Relaxed point defects in MgZn4Te5 (P3m1)

Each is one defect in a periodic cell, named by the atoms that it adds and removes. Nearby atoms may have rearranged, and its site needn't be the most stable one. Unless it was free, the lattice is the bulk crystal's, which may come from another functional.

Mg in place of one Te atom (Mg9Te39Zn32, charge -2), loosely relaxed in r2SCAN+rVV10:
80
Lattice="8.6608 0 0 4.3304 7.5005 0 0 0 35.871" pbc="T T T"
Mg 4.315 0.076 0.019
Mg 8.645 0.077 0.022
Mg 6.481 3.826 0.021
Mg 10.803 3.829 0.019
Te 4.337 0.023 2.788
Te 8.666 0.03 2.792
Te 6.507 3.776 2.792
Te 10.826 3.779 2.79
Zn 4.343 2.508 3.684
Zn 8.678 2.507 3.718
Zn 6.508 6.258 3.697
Zn 10.843 6.258 3.707
Te 4.286 2.617 6.282
Te 8.627 2.601 6.32
Te 6.461 6.369 6.298
Te 10.797 6.36 6.309
Mg 4.3 0.122 7.412
Mg 6.452 3.862 7.406
Mg 10.797 3.861 7.444
Mg 8.63 0.099 7.464
Te 4.333 0.062 10.139
Te 6.472 3.81 10.132
Te 8.643 0.038 10.192
Te 10.841 3.799 10.174
Zn 4.352 2.519 11.134
Zn 8.656 2.55 11.057
Zn 6.533 6.277 11.108
Zn 10.799 6.266 11.159
Te 8.579 2.712 13.618
Te 4.326 2.606 13.728
Te 10.844 6.371 13.743
Te 6.449 6.488 13.684
Zn 6.462 4.001 14.602
Zn 4.332 0.09 14.671
Zn 10.762 3.854 14.664
Zn 8.567 0.392 14.905
Mg 4.428 5.774 16.605
Zn 0.806 0.815 17.153
Te 1.924 3.254 17.197
Te 6.486 3.963 17.239
Te 8.855 7.457 17.284
Zn 4.349 2.506 17.943
Zn 11.029 5.969 17.971
Zn 6.444 6.641 18.293
Te 8.62 2.448 20.571
Te 4.305 2.521 20.713
Te 10.814 6.213 20.717
Te 6.512 6.212 20.896
Zn 4.359 0.032 21.53
Zn 8.63 0.048 21.521
Zn 6.536 3.66 21.545
Zn 10.706 3.712 21.507
Te 2.157 3.72 24.252
Te 6.492 3.71 24.277
Te 4.319 7.479 24.263
Te 8.668 7.492 24.273
Zn 4.326 2.469 25.099
Zn 8.666 2.459 25.092
Zn 6.499 6.213 25.052
Zn 10.83 6.208 25.084
Te 4.308 2.534 27.798
Te 8.643 2.533 27.795
Te 6.474 6.285 27.774
Te 10.804 6.278 27.79
Zn 4.298 0.047 28.625
Zn 8.632 0.048 28.624
Zn 6.468 3.806 28.626
Zn 10.797 3.8 28.639
Te 0.002 0.002 31.306
Te 4.331 0.005 31.308
Te 6.495 3.755 31.308
Te 10.827 3.754 31.315
Zn 4.339 2.488 32.168
Zn 8.667 2.486 32.162
Zn 6.505 6.239 32.166
Zn 10.835 6.24 32.164
Te 4.31 2.582 34.819
Te 8.64 2.577 34.812
Te 6.477 6.33 34.816
Te 10.809 6.33 34.813

Mg in place of one Te atom (Mg9Te39Zn32, charge -1, atomic moments summing to 0.5 μB), relaxed in r2SCAN+rVV10:
80
Lattice="8.6608 0 0 4.3304 7.5005 0 0 0 35.871" pbc="T T T"
Mg 4.31 0.072 0.012
Mg 8.641 0.072 0.014
Mg 6.476 3.821 0.018
Mg 10.804 3.821 0.011
Te 4.335 0.025 2.8
Te 8.664 0.029 2.802
Te 6.499 3.78 2.808
Te 10.827 3.776 2.799
Zn 4.339 2.507 3.691
Zn 8.672 2.509 3.702
Zn 6.507 6.263 3.699
Zn 10.839 6.257 3.692
Te 4.293 2.604 6.316
Te 8.633 2.605 6.327
Te 6.467 6.372 6.324
Te 10.799 6.353 6.317
Mg 4.315 0.105 7.423
Mg 8.626 0.103 7.435
Mg 6.461 3.861 7.396
Mg 10.8 3.857 7.432
Te 4.366 0.056 10.191
Te 8.661 0.063 10.199
Te 6.481 3.824 10.157
Te 10.836 3.814 10.199
Zn 4.348 2.534 11.103
Zn 8.656 2.561 11.066
Zn 6.53 6.3 11.071
Zn 10.859 6.276 11.169
Te 4.321 2.608 13.714
Te 8.586 2.703 13.658
Te 6.482 6.462 13.682
Te 10.877 6.37 13.799
Zn 6.438 3.98 14.594
Zn 4.341 0.115 14.653
Zn 10.775 3.835 14.661
Zn 8.662 0.332 14.794
Mg 4.32 5.727 16.626
Zn 0.921 0.825 17.047
Te 1.934 3.319 17.211
Te 6.448 3.92 17.229
Te 4.5 0.013 17.272
Zn 4.306 2.534 18.065
Zn 10.969 6.012 18.096
Zn 6.579 6.463 18.216
Te 8.614 2.456 20.536
Te 4.298 2.534 20.743
Te 6.461 6.247 20.819
Te 10.779 6.214 20.76
Zn 6.55 3.696 21.548
Zn 4.311 0.034 21.561
Zn 8.588 0.086 21.566
Zn 10.679 3.701 21.555
Te 2.154 3.719 24.248
Te 6.494 3.727 24.245
Te 4.321 7.482 24.253
Te 8.659 7.488 24.254
Zn 4.332 2.469 25.097
Zn 8.661 2.463 25.104
Zn 6.498 6.215 25.084
Zn 10.827 6.208 25.089
Te 4.307 2.534 27.774
Te 8.637 2.532 27.778
Te 6.471 6.284 27.767
Te 10.801 6.28 27.77
Zn 8.627 0.048 28.625
Zn 4.297 0.05 28.624
Zn 6.464 3.804 28.628
Zn 10.794 3.8 28.63
Te 4.33 0.004 31.295
Te 8.661 0.002 31.296
Te 6.494 3.756 31.297
Te 10.826 3.754 31.299
Zn 4.339 2.487 32.158
Zn 8.667 2.487 32.155
Zn 6.504 6.239 32.158
Zn 10.833 6.239 32.157
Te 4.309 2.575 34.81
Te 8.636 2.573 34.806
Te 6.473 6.323 34.809
Te 10.804 6.325 34.808

Zn in place of one Te atom (Mg8Te39Zn33, charge +2), relaxed in r2SCAN+rVV10:
80
Lattice="8.6608 0 0 4.3304 7.5005 0 0 0 35.871" pbc="T T T"
Te 2.184 3.716 2.773
Te 6.512 3.716 2.773
Te 4.348 7.466 2.77
Te 8.678 7.466 2.773
Zn 4.358 2.446 3.628
Zn 8.688 2.447 3.622
Zn 6.522 6.198 3.625
Zn 10.853 6.197 3.623
Te 4.311 2.525 6.287
Te 8.639 2.537 6.278
Te 6.47 6.284 6.283
Te 10.806 6.286 6.28
Mg 4.31 0.021 7.312
Mg 8.64 0.037 7.306
Mg 6.477 3.781 7.306
Mg 10.809 3.782 7.299
Te 10.812 3.756 10.143
Te 8.642 0.014 10.157
Te 6.481 3.764 10.154
Te 8.642 7.499 10.162
Zn 4.323 2.492 10.952
Zn 8.653 2.503 10.966
Zn 6.479 6.246 10.979
Zn 10.818 6.237 10.963
Te 4.285 2.556 13.644
Te 8.627 2.635 13.701
Te 6.43 6.313 13.706
Te 10.746 6.279 13.702
Zn 8.574 0.113 14.194
Zn 4.26 0.097 14.491
Zn 6.407 3.823 14.507
Zn 10.828 3.802 14.568
Zn 8.148 0.271 17.108
Te 4.306 0.086 17.173
Te 6.417 3.705 17.172
Te 10.812 3.753 17.208
Zn 4.274 2.523 18.233
Zn 8.645 2.647 18.16
Zn 10.645 6.156 18.172
Zn 6.906 5.991 18.274
Te 8.678 2.482 20.734
Te 10.851 6.26 20.739
Te 4.348 2.5 20.806
Te 6.513 6.242 20.782
Zn 4.34 0.02 21.69
Zn 8.655 0.022 21.677
Zn 6.504 3.757 21.689
Zn 10.836 3.769 21.664
Te 2.189 3.7 24.269
Te 6.538 3.688 24.285
Te 4.368 7.441 24.267
Te 8.701 7.439 24.284
Zn 4.369 2.427 25.165
Zn 8.708 2.42 25.181
Zn 6.543 6.17 25.174
Zn 10.873 6.173 25.18
Te 4.324 2.522 27.774
Te 8.66 2.512 27.785
Te 6.495 6.265 27.78
Te 10.824 6.266 27.785
Zn 4.317 0.041 28.658
Zn 8.649 0.032 28.665
Zn 6.483 3.784 28.659
Zn 10.811 3.787 28.667
Te 2.187 3.716 31.283
Te 6.518 3.716 31.277
Te 4.352 7.465 31.282
Te 8.684 7.467 31.278
Zn 6.53 6.195 32.149
Zn 4.364 2.445 32.151
Zn 8.694 2.445 32.151
Zn 10.859 6.196 32.152
Te 4.314 2.546 34.771
Te 8.643 2.547 34.771
Te 6.479 6.295 34.768
Te 10.808 6.297 34.771
Mg 4.312 0.047 35.855
Mg 8.645 0.047 35.851
Mg 6.478 3.798 35.855
Mg 10.81 3.798 35.854

Zn in place of one Te atom (Mg8Te39Zn33, charge -2), relaxed in r2SCAN+rVV10:
80
Lattice="8.6608 0 0 4.3304 7.5005 0 0 0 35.871" pbc="T T T"
Mg 4.29 0.058 0.023
Mg 8.622 0.057 0.017
Mg 6.456 3.808 0.022
Mg 10.785 3.811 0.009
Te 6.436 3.725 2.791
Te 10.76 3.727 2.777
Te 8.601 7.475 2.792
Te 12.929 7.472 2.785
Zn 4.27 2.459 3.688
Zn 8.611 2.45 3.696
Zn 6.44 6.204 3.702
Zn 10.774 6.201 3.702
Te 4.206 2.547 6.286
Te 8.559 2.526 6.296
Te 6.376 6.283 6.3
Te 10.719 6.278 6.302
Mg 4.221 0.041 7.4
Mg 6.388 3.769 7.405
Mg 8.546 0.032 7.453
Mg 10.71 3.782 7.458
Te 6.408 3.578 10.126
Te 8.553 7.391 10.121
Te 10.725 3.642 10.187
Te 12.898 7.378 10.174
Zn 4.244 2.356 11.107
Zn 6.427 6.05 11.053
Zn 10.718 6.133 11.122
Zn 8.587 2.351 11.173
Te 6.311 6.162 13.619
Te 4.229 2.468 13.696
Te 10.643 6.251 13.695
Te 8.568 2.358 13.757
Zn 6.446 3.727 14.603
Zn 10.694 3.753 14.611
Zn 8.41 7.458 14.561
Zn 12.804 7.367 14.949
Zn 1.077 0.537 17.056
Te 6.548 3.597 17.241
Te 10.985 4.045 17.19
Zn 3.912 6.123 17.169
Te 8.2 7.389 17.171
Zn 4.273 2.392 17.903
Zn 8.846 2.457 18.007
Zn 6.038 5.982 18.362
Te 10.921 6.354 20.524
Te 4.344 2.518 20.686
Te 8.723 2.57 20.747
Te 6.591 6.251 20.917
Zn 4.503 0.032 21.527
Zn 8.678 0.047 21.515
Zn 10.873 3.936 21.477
Zn 6.512 3.725 21.566
Te 2.231 3.784 24.229
Te 0.056 0.016 24.26
Te 4.405 0.02 24.269
Te 6.545 3.73 24.289
Zn 6.565 6.241 25.045
Zn 4.373 2.499 25.097
Zn 8.746 2.499 25.075
Zn 10.898 6.252 25.098
Te 4.353 2.545 27.795
Te 8.697 2.545 27.782
Te 6.528 6.292 27.766
Te 10.857 6.295 27.797
Zn 4.348 0.059 28.623
Zn 8.69 0.06 28.618
Zn 6.519 3.812 28.616
Zn 10.845 3.812 28.636
Te 0.021 0.006 31.3
Te 4.347 0.006 31.303
Te 2.181 3.758 31.31
Te 6.514 3.756 31.299
Zn 4.355 2.489 32.16
Zn 8.682 2.487 32.16
Zn 6.519 6.237 32.16
Zn 10.85 6.243 32.159
Te 4.291 2.56 34.81
Te 8.618 2.559 34.808
Te 6.456 6.31 34.81
Te 10.785 6.315 34.808
